Relaxed structures: F-43m BAs(110) on Fd-3m Ag2MoO4(110)

4 cells of BAs(110) on 1 of Ag2MoO4(110), with [1-10] along [1-10]; the film is strained by −3.4% and −3.4% in the plane and +1.3% along its normal. The learned potential PET-MAD placed the film on the substrate, for up to three pairs of terminations. DFT then relaxed up to 6 Å on each side of the interface, with the rest of the substrate held and the rest of the film rigid, and the same atoms of each slab alone.

The interface (24 Ag, 56 As, 56 B, 12 Mo and 48 O atoms), relaxed in r2SCAN+rVV10:
196
Lattice="6.5335 0 0 0 9.2398 0 0 0 57.6" pbc="T T F"
O 3.537 0.597 7.263
O 6.444 1.494 7.298
Ag 0.499 8.697 7.59
O 2.169 7.411 7.975
Mo 3.467 8.62 8.443
O 5.073 7.754 8.486
Ag 1.746 5.443 8.699
Mo 6.421 2.376 8.801
O 4.995 3.45 8.832
Ag 4.962 5.599 8.779
O 1.385 3.336 8.935
O 3.138 0.175 9.988
O 6.346 1.226 10.18
Ag 3.24 3.157 10.392
Ag 0.044 8.08 10.45
O 0.1 5.686 10.617
O 3.298 6.015 10.583
Ag 1.703 1.15 11.87
Ag 4.725 1.185 11.943
O 5.084 3.622 11.947
O 1.455 3.544 12.023
Mo 0.025 4.615 12.021
Mo 3.267 6.988 12.046
O 1.788 7.989 12.087
O 4.724 8.011 12.096
O 0 5.648 13.459
O 3.267 5.902 13.459
Ag 3.267 3.465 13.639
Ag 0 8.085 13.639
O 3.267 1.028 13.818
O 0 1.282 13.818
Mo 3.267 0 15.272
Mo 0 2.31 15.272
O 1.454 3.338 15.272
O 5.079 3.338 15.272
Ag 1.633 5.775 15.272
Ag 4.9 5.775 15.272
O 1.813 8.212 15.272
O 4.721 8.212 15.272
O 3.267 1.028 16.726
O 0 1.282 16.726
Ag 3.267 3.465 16.905
Ag 0 8.085 16.905
O 0 5.648 17.085
O 3.267 5.902 17.085
Ag 1.633 1.155 18.539
Ag 4.9 1.155 18.539
O 1.454 3.592 18.539
O 5.079 3.592 18.539
Mo 0 4.62 18.539
Mo 3.267 6.93 18.539
O 1.813 7.958 18.539
O 4.721 7.958 18.539
O 0 5.648 19.993
O 3.267 5.902 19.993
Ag 3.267 3.465 20.172
Ag 0 8.085 20.172
O 3.267 1.028 20.351
O 0 1.282 20.351
O 1.778 8.208 21.571
Ag 1.868 5.63 21.693
O 5.05 3.251 21.835
Ag 4.8 5.687 21.804
O 4.628 8.141 21.754
Mo 3.212 9.205 21.776
Mo 6.502 2.215 21.868
O 1.449 3.193 21.96
O 6.407 1.082 23.231
O 0.219 5.677 23.18
O 3.102 0.939 23.292
Ag 0.083 8.054 23.388
Ag 3.379 3.218 23.623
O 2.278 7.294 24.052
O 4.475 5.285 24.258
O 6.195 3.313 24.84
Mo 0.281 4.927 24.794
O 4.779 8.005 24.817
O 2.028 4.674 25.002
Mo 3.638 6.698 24.972
Ag 1.902 0.391 25.166
Ag 5.043 1.216 25.285
O 6.381 6.052 26.271
Ag 2.924 2.789 26.438
O 3.153 6.602 26.748
B 6.355 5.525 27.608
As 1.469 0.091 27.686
As 4.697 0.077 27.712
As 1.508 4.444 27.948
As 4.685 4.387 27.859
B 3.129 5.711 27.856
B 3.084 1.225 28.075
B 6.345 1.015 28.247
As 6.358 6.862 29.41
B 1.449 8.069 29.481
B 4.75 8.086 29.511
As 3.104 6.913 29.555
As 3.089 2.328 29.733
As 6.364 2.344 29.707
B 1.47 3.501 29.711
B 4.717 3.489 29.666
B 3.096 1.124 31.343
B 6.364 1.139 31.348
As 1.455 4.66 31.347
As 4.733 4.652 31.324
B 3.096 5.823 31.303
B 6.359 5.832 31.256
As 1.454 9.194 31.264
As 4.739 9.197 31.276
As 3.096 2.305 33.017
As 6.362 2.305 33.017
B 1.462 3.485 33.017
B 4.729 3.485 33.017
As 3.096 6.925 33.017
As 6.362 6.925 33.017
B 1.462 8.105 33.017
B 4.729 8.105 33.017
B 3.096 1.175 34.729
B 6.362 1.175 34.729
As 1.462 4.615 34.728
As 4.729 4.615 34.728
B 3.096 5.795 34.729
B 6.362 5.795 34.729
As 1.462 9.235 34.728
As 4.729 9.235 34.728
As 3.096 2.305 36.44
As 6.362 2.305 36.44
B 1.462 3.485 36.441
B 4.729 3.485 36.441
As 3.096 6.925 36.44
As 6.362 6.925 36.44
B 1.462 8.105 36.441
B 4.729 8.105 36.441
B 3.096 1.175 38.152
B 6.362 1.175 38.152
As 1.462 4.615 38.151
As 4.729 4.615 38.151
B 3.096 5.795 38.152
B 6.362 5.795 38.152
As 1.462 9.235 38.151
As 4.729 9.235 38.151
As 3.096 2.305 39.863
As 6.362 2.305 39.863
B 1.462 3.485 39.864
B 4.729 3.485 39.864
As 3.096 6.925 39.863
As 6.362 6.925 39.863
B 1.462 8.105 39.864
B 4.729 8.105 39.864
B 3.096 1.175 41.575
B 6.362 1.175 41.575
As 1.462 4.615 41.575
As 4.729 4.615 41.575
B 3.096 5.795 41.575
B 6.362 5.795 41.575
As 1.462 9.235 41.575
As 4.729 9.235 41.575
As 3.096 2.305 43.286
As 6.362 2.305 43.286
B 1.462 3.485 43.287
B 4.729 3.485 43.287
As 3.096 6.925 43.286
As 6.362 6.925 43.286
B 1.462 8.105 43.287
B 4.729 8.105 43.287
B 3.096 1.175 44.998
B 6.362 1.175 44.998
As 1.462 4.615 44.998
As 4.729 4.615 44.998
B 3.096 5.795 44.998
B 6.362 5.795 44.998
As 1.462 9.235 44.998
As 4.729 9.235 44.998
As 3.099 2.298 46.715
As 6.366 2.298 46.715
B 1.466 3.483 46.688
B 4.733 3.483 46.688
As 3.099 6.918 46.715
As 6.366 6.918 46.715
B 1.466 8.103 46.688
B 4.733 8.103 46.688
B 3.099 1.168 48.448
B 6.365 1.168 48.448
As 1.465 4.612 48.414
As 4.732 4.612 48.414
B 3.099 5.787 48.448
B 6.365 5.787 48.448
As 1.465 9.231 48.414
As 4.732 9.231 48.414
B 1.463 3.178 49.781
B 4.73 3.178 49.781
B 1.463 7.798 49.781
B 4.73 7.798 49.781
As 3.097 2.178 50.348
As 6.364 2.178 50.348
As 3.097 6.798 50.348
As 6.364 6.798 50.348

The strained slab of F-43m BAs(110) alone (56 As and 56 B atoms), relaxed in r2SCAN+rVV10:
112
Lattice="6.5335 0 0 0 9.2398 0 0 0 35.84" pbc="T T F"
As 1.46 4.473 6.564
As 4.726 4.473 6.564
As 1.46 9.093 6.564
As 4.726 9.093 6.564
B 3.093 0.857 7.139
B 6.36 0.857 7.139
B 3.093 5.476 7.139
B 6.36 5.476 7.139
As 3.093 2.303 8.51
As 6.359 2.303 8.51
B 1.459 3.479 8.484
B 4.726 3.479 8.484
As 3.093 6.923 8.51
As 6.359 6.923 8.51
B 1.459 8.099 8.484
B 4.726 8.099 8.484
B 3.091 1.168 10.237
B 6.358 1.168 10.237
As 1.458 4.609 10.204
As 4.725 4.609 10.204
B 3.091 5.788 10.237
B 6.358 5.788 10.237
As 1.458 9.229 10.204
As 4.725 9.229 10.204
As 3.091 2.306 11.928
As 6.357 2.306 11.928
B 1.457 3.486 11.929
B 4.724 3.486 11.929
As 3.091 6.926 11.928
As 6.357 6.926 11.928
B 1.457 8.106 11.929
B 4.724 8.106 11.929
B 3.091 1.176 13.641
B 6.357 1.176 13.641
As 1.457 4.616 13.64
As 4.724 4.616 13.64
B 3.091 5.796 13.641
B 6.357 5.796 13.641
As 1.457 9.236 13.64
As 4.724 9.236 13.64
As 3.091 2.306 15.352
As 6.357 2.306 15.352
B 1.457 3.486 15.352
B 4.724 3.486 15.352
As 3.091 6.926 15.352
As 6.357 6.926 15.352
B 1.457 8.106 15.352
B 4.724 8.106 15.352
B 3.091 1.176 17.064
B 6.357 1.176 17.064
As 1.457 4.616 17.063
As 4.724 4.616 17.063
B 3.091 5.796 17.064
B 6.357 5.796 17.064
As 1.457 9.236 17.063
As 4.724 9.236 17.063
As 3.091 2.306 18.775
As 6.357 2.306 18.775
B 1.457 3.486 18.775
B 4.724 3.486 18.775
As 3.091 6.926 18.775
As 6.357 6.926 18.775
B 1.457 8.106 18.775
B 4.724 8.106 18.775
B 3.091 1.176 20.487
B 6.357 1.176 20.487
As 1.457 4.616 20.486
As 4.724 4.616 20.486
B 3.091 5.796 20.487
B 6.357 5.796 20.487
As 1.457 9.236 20.486
As 4.724 9.236 20.486
As 3.091 2.306 22.198
As 6.357 2.306 22.198
B 1.457 3.486 22.198
B 4.724 3.486 22.198
As 3.091 6.926 22.198
As 6.357 6.926 22.198
B 1.457 8.106 22.198
B 4.724 8.106 22.198
B 3.091 1.176 23.91
B 6.357 1.176 23.91
As 1.457 4.616 23.909
As 4.724 4.616 23.909
B 3.091 5.796 23.91
B 6.357 5.796 23.91
As 1.457 9.236 23.909
As 4.724 9.236 23.909
As 3.094 2.299 25.627
As 6.361 2.299 25.627
B 1.461 3.483 25.6
B 4.728 3.483 25.6
As 3.094 6.919 25.627
As 6.361 6.919 25.627
B 1.461 8.103 25.6
B 4.728 8.103 25.6
As 1.46 4.612 27.325
As 4.726 4.612 27.325
As 1.46 9.232 27.325
As 4.726 9.232 27.325
B 3.093 1.168 27.36
B 6.36 1.168 27.36
B 3.093 5.788 27.36
B 6.36 5.788 27.36
B 1.458 3.179 28.693
B 4.725 3.179 28.693
B 1.458 7.799 28.693
B 4.725 7.799 28.693
As 3.092 2.178 29.26
As 6.359 2.178 29.26
As 3.092 6.798 29.26
As 6.359 6.798 29.26
